Relaxed structures: amorphous TaTbO4 on 4H-SiC

The learned potential PET-MAD made the insulator by melting and quenching. DFT then relaxed each cell, the stacks only partly.

A periodic stack with two interfaces, and hydrogen caps where the channel is cut (C120H24O72Si120Ta15Tb15), relaxed in r2SCAN:
366
Lattice="9.2284 5.328 0 -9.2284 5.328 0 0 0 44.4492" pbc="T T T"
Si 1.559 2.671 0.012
Si 4.602 2.656 0.019
Si 0.02 5.348 0.016
Si 1.585 7.961 0.033
Si -4.563 2.692 0.115
C 0.023 1.775 0.595
C -1.526 4.444 0.56
C 1.552 4.443 0.632
C 4.638 4.441 0.595
C 7.691 4.466 0.581
C -6.153 7.062 0.592
C -3.071 7.123 0.612
C 0.017 7.119 0.614
C 3.121 7.082 0.628
C 1.549 9.734 0.631
C -3.041 1.788 0.652
C -4.589 4.456 0.667
Si -3.065 1.776 2.528
Si 0.002 1.777 2.501
Si -4.609 4.449 2.53
Si -1.538 4.439 2.489
Si 1.54 4.44 2.518
Si 4.623 4.441 2.502
Si 7.686 4.445 2.488
Si -6.152 7.089 2.504
Si -3.077 7.108 2.5
Si 0.002 7.11 2.51
Si 3.083 7.095 2.523
Si 1.538 9.759 2.516
C -1.538 0.888 3.142
C 1.538 0.888 3.142
C -6.152 3.552 3.142
C -3.076 3.552 3.142
C 0 3.552 3.142
C 3.076 3.552 3.142
C 6.152 3.552 3.142
C -4.614 6.216 3.142
C -1.538 6.216 3.142
C 1.538 6.216 3.142
C 4.614 6.216 3.142
C 0 8.88 3.142
Si -1.538 0.888 5.036
Si 1.538 0.888 5.036
Si -6.152 3.552 5.036
Si -3.076 3.552 5.036
Si 0 3.552 5.036
Si 3.076 3.552 5.036
Si 6.152 3.552 5.036
Si -4.614 6.216 5.036
Si -1.538 6.216 5.036
Si 1.538 6.216 5.036
Si 4.614 6.216 5.036
Si 0 8.88 5.036
C -3.076 1.776 5.666
C 0 1.776 5.666
C 3.076 1.776 5.666
C -7.69 4.44 5.666
C -4.614 4.44 5.666
C -1.538 4.44 5.666
C 1.538 4.44 5.666
C 4.614 4.44 5.666
C 7.69 4.44 5.666
C -3.076 7.104 5.666
C 0 7.104 5.666
C 3.076 7.104 5.666
Si -3.076 1.776 7.554
Si 0 1.776 7.554
Si 3.076 1.776 7.554
Si -7.69 4.44 7.554
Si -4.614 4.44 7.554
Si -1.538 4.44 7.554
Si 1.538 4.44 7.554
Si 4.614 4.44 7.554
Si 7.69 4.44 7.554
Si -3.076 7.104 7.554
Si 0 7.104 7.554
Si 3.076 7.104 7.554
C 0 0 8.178
C -4.614 2.664 8.178
C -1.538 2.664 8.178
C 1.538 2.664 8.178
C 4.614 2.664 8.178
C -6.152 5.328 8.178
C -3.076 5.328 8.178
C 0 5.328 8.178
C 3.076 5.328 8.178
C 6.152 5.328 8.178
C -1.538 7.992 8.178
C 1.538 7.992 8.178
Si 0 0 10.071
Si -4.614 2.664 10.071
Si -1.538 2.664 10.071
Si 1.538 2.664 10.071
Si 4.614 2.664 10.071
Si -6.152 5.328 10.071
Si -3.076 5.328 10.071
Si 0 5.328 10.071
Si 3.076 5.328 10.071
Si 6.152 5.328 10.071
Si -1.538 7.992 10.071
Si 1.538 7.992 10.071
C -3.076 1.776 10.702
C 0 1.776 10.702
C 3.076 1.776 10.702
C -7.69 4.44 10.702
C -4.614 4.44 10.702
C -1.538 4.44 10.702
C 1.538 4.44 10.702
C 4.614 4.44 10.702
C 7.69 4.44 10.702
C -3.076 7.104 10.702
C 0 7.104 10.702
C 3.076 7.104 10.702
H -3.076 1.776 11.772
H 0 1.776 11.772
H 3.076 1.776 11.772
H -7.69 4.44 11.772
H -4.614 4.44 11.772
H -1.538 4.44 11.772
H 1.538 4.44 11.772
H 4.614 4.44 11.772
H 7.69 4.44 11.772
H -3.076 7.104 11.772
H 0 7.104 11.772
H 3.076 7.104 11.772
H -3.076 1.776 15.632
H 0 1.776 15.632
H 3.076 1.776 15.632
H -7.69 4.44 15.632
H -4.614 4.44 15.632
H -1.538 4.44 15.632
H 1.538 4.44 15.632
H 4.614 4.44 15.632
H 7.69 4.44 15.632
H -3.076 7.104 15.632
H 0 7.104 15.632
H 3.076 7.104 15.632
C -3.076 1.776 16.702
C 0 1.776 16.702
C 3.076 1.776 16.702
C -7.69 4.44 16.702
C -4.614 4.44 16.702
C -1.538 4.44 16.702
C 1.538 4.44 16.702
C 4.614 4.44 16.702
C 7.69 4.44 16.702
C -3.076 7.104 16.702
C 0 7.104 16.702
C 3.076 7.104 16.702
Si 0 0 17.333
Si -4.614 2.664 17.333
Si -1.538 2.664 17.333
Si 1.538 2.664 17.333
Si 4.614 2.664 17.333
Si -6.152 5.328 17.333
Si -3.076 5.328 17.333
Si 0 5.328 17.333
Si 3.076 5.328 17.333
Si 6.152 5.328 17.333
Si -1.538 7.992 17.333
Si 1.538 7.992 17.333
C 0 0 19.227
C -4.614 2.664 19.227
C -1.538 2.664 19.227
C 1.538 2.664 19.227
C 4.614 2.664 19.227
C -6.152 5.328 19.227
C -3.076 5.328 19.227
C 0 5.328 19.227
C 3.076 5.328 19.227
C 6.152 5.328 19.227
C -1.538 7.992 19.227
C 1.538 7.992 19.227
Si -3.076 1.776 19.85
Si 0 1.776 19.85
Si 3.076 1.776 19.85
Si -7.69 4.44 19.85
Si -4.614 4.44 19.85
Si -1.538 4.44 19.85
Si 1.538 4.44 19.85
Si 4.614 4.44 19.85
Si 7.69 4.44 19.85
Si -3.076 7.104 19.85
Si 0 7.104 19.85
Si 3.076 7.104 19.85
C -3.076 1.776 21.738
C 0 1.776 21.738
C 3.076 1.776 21.738
C -7.69 4.44 21.738
C -4.614 4.44 21.738
C -1.538 4.44 21.738
C 1.538 4.44 21.738
C 4.614 4.44 21.738
C 7.69 4.44 21.738
C -3.076 7.104 21.738
C 0 7.104 21.738
C 3.076 7.104 21.738
Si -1.538 0.888 22.369
Si 1.538 0.888 22.369
Si -6.152 3.552 22.369
Si -3.076 3.552 22.369
Si 0 3.552 22.369
Si 3.076 3.552 22.369
Si 6.152 3.552 22.369
Si -4.614 6.216 22.369
Si -1.538 6.216 22.369
Si 1.538 6.216 22.369
Si 4.614 6.216 22.369
Si 0 8.88 22.369
C -1.538 0.888 24.262
C 1.538 0.888 24.262
C -6.152 3.552 24.262
C -3.076 3.552 24.262
C 0 3.552 24.262
C 3.076 3.552 24.262
C 6.152 3.552 24.262
C -4.614 6.216 24.262
C -1.538 6.216 24.262
C 1.538 6.216 24.262
C 4.614 6.216 24.262
C 0 8.88 24.262
Si -3.076 1.776 24.912
Si -0.003 1.774 24.912
Si 3.076 1.776 24.892
Si -4.612 4.436 24.885
Si -1.54 4.437 24.915
Si 1.531 4.437 24.899
Si 4.609 4.441 24.882
Si 7.693 4.452 24.914
Si -3.085 7.1 24.906
Si -0.004 7.091 24.898
Si 3.072 7.104 24.862
Si 1.533 9.767 24.877
C 3.046 7.104 26.727
C -0.008 1.775 26.809
C -4.627 4.423 26.763
C -1.556 4.429 26.811
C 1.521 4.429 26.802
C 4.58 4.449 26.767
C 7.691 4.469 26.835
C -6.159 7.098 26.781
C -3.108 7.101 26.81
C -0.02 7.075 26.802
C 6.132 7.103 26.827
C 1.527 9.76 26.751
Si -6.155 5.311 27.342
Si 3.034 5.351 27.339
Si 1.515 7.989 27.333
Si 1.539 2.646 27.442
Si 4.579 2.678 27.407
Si 6.105 5.322 27.431
Si -1.557 7.999 27.378
Si 4.562 7.985 27.39
Si -1.546 2.656 27.462
Si -9.177 5.343 27.466
Si -3.117 5.3 27.451
Si -0.017 5.282 27.477
O -6.197 5.274 28.964
O 3.018 5.494 29.035
O 1.59 7.949 28.994
O 4.397 7.911 29.017
O -1.553 8.017 28.995
O -1.534 2.644 29.117
O 1.546 2.637 29.058
O 4.472 2.901 29.062
O -3.155 5.242 29.076
O -0.036 5.172 29.144
O 5.947 5.237 29.082
O -8.977 5.327 29.123
Ta 4.3 4.397 30.244
Tb -1.654 6.229 30.283
Ta 2.749 7.202 30.321
Tb 0.191 3.219 30.545
Tb 7.732 4.477 30.454
Ta -7.22 5.074 30.549
Tb -3.229 2.705 30.61
O 4.338 6.334 31.088
O -6.136 3.552 31.172
O 3.005 3.954 31.548
O 5.585 4.007 31.546
O 7.171 6.434 31.524
O 0.512 9.703 31.499
O -1.829 4.261 31.601
O -6.497 6.373 31.57
O 1.462 6.576 31.554
O -1.586 7.885 31.621
O 0.716 3.243 32.769
Tb -4.992 7.639 32.851
Tb 0.017 8.069 32.955
Tb 5.742 5.766 33.078
O -3.901 2.93 33.187
Tb 1.778 5.133 33.338
O -3.448 6.002 33.331
Ta -2.043 4.75 33.487
O -0.546 5.831 33.545
O 3.681 6.192 33.847
O 0.74 0.482 33.859
O 5.531 3.831 34.305
O 1.81 7.952 34.307
Ta 3.741 8.111 34.309
O 2.743 2.408 34.432
O -1.225 2.957 34.386
Ta 0.816 2.182 34.464
O -0.91 8.918 34.772
O -5.878 4.588 34.956
O 6.801 6.023 35.175
O 1.031 4.382 35.398
O -2.785 4.503 35.351
Tb 1.068 9.844 35.64
Ta -2.612 2.551 35.746
Ta 6.735 3.961 35.762
O 4.701 7.729 35.888
Tb -4.443 5.802 36.12
O 0.44 1.409 36.29
O -3.335 7.745 36.53
Ta 1.058 4.979 37.151
O 1.194 6.808 37.198
O -0.603 9.365 37.265
O 6.15 4.872 37.445
O -2.031 2.574 37.48
O 2.613 4.325 37.841
O -7.022 4.374 37.789
O -3.824 4.563 37.797
O -5.659 6.807 37.87
Tb -1.132 0.654 38.104
O -0.552 4.683 38.141
Tb 4.584 3.494 38.178
Tb 0.635 8.248 38.691
Ta -2.366 4.61 38.895
Ta -6.629 5.721 39.036
O -8.531 5.595 39.488
O -2.709 6.298 39.523
O -5.567 4.757 40.265
O 7.441 6.289 40.342
O -0.213 6.83 40.338
O -2.445 3.525 40.408
O 4.63 3.511 40.399
O 2.083 7.868 40.433
O 2.378 2.008 40.452
O 1.884 4.802 40.603
O 4.576 7.41 40.668
Tb 0.28 1.474 41.412
Ta 1.13 6.333 41.446
Ta -2.969 1.838 41.493
Ta 3.087 3.515 41.5
Tb -3.002 7.174 41.53
Ta -5.85 3.387 41.585
O -1.529 2.516 42.752
O 1.63 2.737 42.797
O 4.436 2.695 42.804
O -6.146 4.887 42.818
O 3.046 5.158 42.777
O -9.08 5.306 42.81
O -3.169 5.464 42.787
O 0.144 5.483 42.821
O 6.069 5.664 42.753
O 1.817 7.8 42.805
O -1.544 8.031 42.794
O -4.464 2.782 42.911
Si -1.515 2.655 44.427
Si -6.138 5.248 44.436
Si 3.099 5.299 44.431
Si -3.081 5.355 44.392
Si 6.159 5.373 44.39
Si -1.528 8.02 44.403
Si 0.031 10.632 44.418

A periodic stack with two interfaces, and hydrogen caps where the channel is cut (C120H24O72Si120Ta15Tb15), relaxed in r2SCAN:
366
Lattice="9.2284 5.328 0 -9.2284 5.328 0 0 0 44.7865" pbc="T T T"
Si -1.527 2.669 0.035
Si -6.164 5.334 -0.004
Si 3.079 5.322 0.033
Si 6.157 5.328 0.046
Si -1.538 8.005 0.029
Si 1.52 2.66 0.072
Si -4.639 7.975 0.058
C -3.076 1.786 0.605
C -0.009 1.758 0.63
C -4.618 4.449 0.585
C 4.617 4.436 0.627
C -1.515 4.456 0.576
C -3.078 7.102 0.601
C 0.001 7.106 0.6
C 3.086 7.103 0.605
C 1.533 9.768 0.603
C 3.054 1.767 0.666
C 1.543 4.434 0.651
C 7.692 4.445 0.662
Si -3.078 1.78 2.506
Si -0.002 1.768 2.522
Si -4.616 4.441 2.486
Si -1.533 4.446 2.49
Si 1.536 4.44 2.525
Si 4.615 4.439 2.521
Si -6.157 7.098 2.535
Si -3.076 7.099 2.504
Si 0.001 7.102 2.499
Si 3.079 7.106 2.498
Si -1.534 9.769 2.529
Si 1.537 9.767 2.501
C -1.538 0.888 3.142
C 1.538 0.888 3.142
C -6.152 3.552 3.142
C -3.076 3.552 3.142
C 0 3.552 3.142
C 3.076 3.552 3.142
C 6.152 3.552 3.142
C -4.614 6.216 3.142
C -1.538 6.216 3.142
C 1.538 6.216 3.142
C 4.614 6.216 3.142
C 0 8.88 3.142
Si -1.538 0.888 5.036
Si 1.538 0.888 5.036
Si -6.152 3.552 5.036
Si -3.076 3.552 5.036
Si 0 3.552 5.036
Si 3.076 3.552 5.036
Si 6.152 3.552 5.036
Si -4.614 6.216 5.036
Si -1.538 6.216 5.036
Si 1.538 6.216 5.036
Si 4.614 6.216 5.036
Si 0 8.88 5.036
C -3.076 1.776 5.666
C 0 1.776 5.666
C 3.076 1.776 5.666
C -7.69 4.44 5.666
C -4.614 4.44 5.666
C -1.538 4.44 5.666
C 1.538 4.44 5.666
C 4.614 4.44 5.666
C 7.69 4.44 5.666
C -3.076 7.104 5.666
C 0 7.104 5.666
C 3.076 7.104 5.666
Si -3.076 1.776 7.554
Si 0 1.776 7.554
Si 3.076 1.776 7.554
Si -7.69 4.44 7.554
Si -4.614 4.44 7.554
Si -1.538 4.44 7.554
Si 1.538 4.44 7.554
Si 4.614 4.44 7.554
Si 7.69 4.44 7.554
Si -3.076 7.104 7.554
Si 0 7.104 7.554
Si 3.076 7.104 7.554
C 0 0 8.178
C -4.614 2.664 8.178
C -1.538 2.664 8.178
C 1.538 2.664 8.178
C 4.614 2.664 8.178
C -6.152 5.328 8.178
C -3.076 5.328 8.178
C 0 5.328 8.178
C 3.076 5.328 8.178
C 6.152 5.328 8.178
C -1.538 7.992 8.178
C 1.538 7.992 8.178
Si 0 0 10.071
Si -4.614 2.664 10.071
Si -1.538 2.664 10.071
Si 1.538 2.664 10.071
Si 4.614 2.664 10.071
Si -6.152 5.328 10.071
Si -3.076 5.328 10.071
Si 0 5.328 10.071
Si 3.076 5.328 10.071
Si 6.152 5.328 10.071
Si -1.538 7.992 10.071
Si 1.538 7.992 10.071
C -3.076 1.776 10.702
C 0 1.776 10.702
C 3.076 1.776 10.702
C -7.69 4.44 10.702
C -4.614 4.44 10.702
C -1.538 4.44 10.702
C 1.538 4.44 10.702
C 4.614 4.44 10.702
C 7.69 4.44 10.702
C -3.076 7.104 10.702
C 0 7.104 10.702
C 3.076 7.104 10.702
H -3.076 1.776 11.772
H 0 1.776 11.772
H 3.076 1.776 11.772
H -7.69 4.44 11.772
H -4.614 4.44 11.772
H -1.538 4.44 11.772
H 1.538 4.44 11.772
H 4.614 4.44 11.772
H 7.69 4.44 11.772
H -3.076 7.104 11.772
H 0 7.104 11.772
H 3.076 7.104 11.772
H -3.076 1.776 15.632
H 0 1.776 15.632
H 3.076 1.776 15.632
H -7.69 4.44 15.632
H -4.614 4.44 15.632
H -1.538 4.44 15.632
H 1.538 4.44 15.632
H 4.614 4.44 15.632
H 7.69 4.44 15.632
H -3.076 7.104 15.632
H 0 7.104 15.632
H 3.076 7.104 15.632
C -3.076 1.776 16.702
C 0 1.776 16.702
C 3.076 1.776 16.702
C -7.69 4.44 16.702
C -4.614 4.44 16.702
C -1.538 4.44 16.702
C 1.538 4.44 16.702
C 4.614 4.44 16.702
C 7.69 4.44 16.702
C -3.076 7.104 16.702
C 0 7.104 16.702
C 3.076 7.104 16.702
Si 0 0 17.333
Si -4.614 2.664 17.333
Si -1.538 2.664 17.333
Si 1.538 2.664 17.333
Si 4.614 2.664 17.333
Si -6.152 5.328 17.333
Si -3.076 5.328 17.333
Si 0 5.328 17.333
Si 3.076 5.328 17.333
Si 6.152 5.328 17.333
Si -1.538 7.992 17.333
Si 1.538 7.992 17.333
C 0 0 19.227
C -4.614 2.664 19.227
C -1.538 2.664 19.227
C 1.538 2.664 19.227
C 4.614 2.664 19.227
C -6.152 5.328 19.227
C -3.076 5.328 19.227
C 0 5.328 19.227
C 3.076 5.328 19.227
C 6.152 5.328 19.227
C -1.538 7.992 19.227
C 1.538 7.992 19.227
Si -3.076 1.776 19.85
Si 0 1.776 19.85
Si 3.076 1.776 19.85
Si -7.69 4.44 19.85
Si -4.614 4.44 19.85
Si -1.538 4.44 19.85
Si 1.538 4.44 19.85
Si 4.614 4.44 19.85
Si 7.69 4.44 19.85
Si -3.076 7.104 19.85
Si 0 7.104 19.85
Si 3.076 7.104 19.85
C -3.076 1.776 21.738
C 0 1.776 21.738
C 3.076 1.776 21.738
C -7.69 4.44 21.738
C -4.614 4.44 21.738
C -1.538 4.44 21.738
C 1.538 4.44 21.738
C 4.614 4.44 21.738
C 7.69 4.44 21.738
C -3.076 7.104 21.738
C 0 7.104 21.738
C 3.076 7.104 21.738
Si -1.538 0.888 22.369
Si 1.538 0.888 22.369
Si -6.152 3.552 22.369
Si -3.076 3.552 22.369
Si 0 3.552 22.369
Si 3.076 3.552 22.369
Si 6.152 3.552 22.369
Si -4.614 6.216 22.369
Si -1.538 6.216 22.369
Si 1.538 6.216 22.369
Si 4.614 6.216 22.369
Si 0 8.88 22.369
C -1.538 0.888 24.262
C 1.538 0.888 24.262
C -6.152 3.552 24.262
C -3.076 3.552 24.262
C 0 3.552 24.262
C 3.076 3.552 24.262
C 6.152 3.552 24.262
C -4.614 6.216 24.262
C -1.538 6.216 24.262
C 1.538 6.216 24.262
C 4.614 6.216 24.262
C 0 8.88 24.262
Si -0.007 1.772 24.856
Si -4.61 4.434 24.901
Si -1.543 4.444 24.908
Si 1.534 4.448 24.855
Si 4.627 4.438 24.911
Si -6.141 7.102 24.871
Si -3.074 7.106 24.922
Si 0.001 7.104 24.921
Si 3.076 7.102 24.896
Si 6.141 7.105 24.887
Si -1.54 9.761 24.894
Si 1.538 9.761 24.903
C -0.013 1.767 26.789
C -7.684 4.445 26.798
C -4.603 4.433 26.785
C -1.537 4.436 26.802
C 1.528 4.442 26.76
C 4.633 4.435 26.8
C -6.136 7.107 26.819
C -3.079 7.099 26.811
C 0.015 7.103 26.818
C 3.069 7.09 26.767
C 6.132 7.1 26.763
C -1.538 9.765 26.762
Si 1.537 2.667 27.068
Si -1.582 2.658 27.383
Si -6.133 5.314 27.404
Si 3.079 5.308 27.406
Si 6.173 5.33 27.403
Si 1.562 7.988 27.445
Si 4.59 7.977 27.398
Si -0.01 10.624 27.404
Si 4.647 2.686 27.509
Si -3.07 5.329 27.456
Si -0.001 5.331 27.463
Si -1.537 7.994 27.453
O -1.637 2.54 29.012
O 3.014 5.228 28.99
O -6.006 5.283 29.032
O 9.089 5.362 29.029
O -3.02 5.286 29.096
O 0.033 5.261 29.077
O 6.251 5.457 29.057
O -4.587 7.978 29.122
O 4.465 7.951 29.056
O -1.511 8.054 29.052
O 1.671 8.111 29.08
Ta -5.949 3.775 30.317
Ta 7.78 6.133 30.331
Tb -1.368 4.341 30.37
Tb 4.392 5.968 30.398
Tb -0.037 8.136 30.613
Tb -3.885 6.675 30.691
O -0.31 2.094 31.095
O -7.484 4.345 31.184
O -4.552 4.57 31.368
O -1.723 6.535 31.369
O 6.306 6.475 31.541
O 3.265 7.56 31.461
O -0.902 10.101 31.566
Tb 1.185 0.867 32.265
O 3.497 5.26 32.315
O -5.809 6.782 32.357
O 0.882 6.873 32.444
O -1.224 4.132 32.619
O 1.204 2.919 33.275
Ta 2.615 6.685 33.274
O 5.662 3.736 33.389
Tb -1.01 6.14 33.405
Tb 3.324 3.426 33.461
Tb -5.057 4.926 33.586
Tb 6.776 5.632 33.585
O -3.336 6.403 33.755
O -7.359 4.793 33.927
Ta -0.545 3.023 33.973
O 3.888 7.884 34.038
O -0.391 1.034 34.081
O -2.536 2.6 34.424
O 2.484 5.338 34.672
O -1.275 9.113 34.651
O 1.182 7.628 34.904
Ta -3.096 7.963 34.895
O -0.171 4.376 35.136
Ta 0.653 9.397 35.13
O 4.229 2.782 35.37
O 5.329 5.9 35.56
O -1.703 6.57 35.563
Ta -3.919 2.521 35.763
O -4.62 4.382 35.803
Tb 1.01 5.879 36.395
O -7.759 4.652 36.672
O -2.927 8.411 36.786
Tb 4.38 4.407 36.957
O -2.798 2.66 37.207
O 3.644 7.757 37.292
O -0.084 7.717 37.361
Ta -1.87 6.554 37.481
O -0.722 5.201 37.746
Tb -5.7 4.522 37.773
O 2.59 5.499 37.847
O 8.365 5.187 38.33
O -3.583 5.978 38.323
O 4.192 3.01 38.678
O 5.018 5.821 38.918
Ta -0.123 8.948 38.852
Tb -2.223 1.491 38.951
Ta 3.473 6.83 39.045
O -1.84 7.666 39.132
O 1.732 9.104 39.258
Ta -3.806 7.511 39.649
O -4.933 3.104 39.792
O -1.793 2.93 40.529
O 2.236 6.332 40.526
O -4.868 6.352 40.774
O -0.363 8.911 40.791
O 6.008 3.549 40.892
O 0.441 3.781 41.037
O 7.834 5.946 40.985
O 1.382 1.175 41.105
O 2.959 3.581 41.156
Ta -0.321 2.156 41.679
Tb -3.501 3.814 41.653
Tb 1.609 9.504 41.663
Ta 1.738 4.994 41.802
Ta 3.057 1.912 41.981
Ta 7.36 4.303 41.978
O -4.554 2.709 43.094
O -3.046 5.303 43.093
O 9.125 5.283 43.089
O 0.332 5.373 43.108
O -6.275 5.47 43.105
O 1.578 8.029 43.136
O 4.352 2.539 43.222
O 1.467 2.618 43.182
O -1.429 2.655 43.154
O 6.246 5.249 43.189
O 3.014 5.254 43.182
O -1.563 8.19 43.177
Si -4.616 2.67 44.714
Si -3.069 5.332 44.705
Si 0.048 5.343 44.738
Si 1.548 7.985 44.746
Si -0.015 10.636 44.769
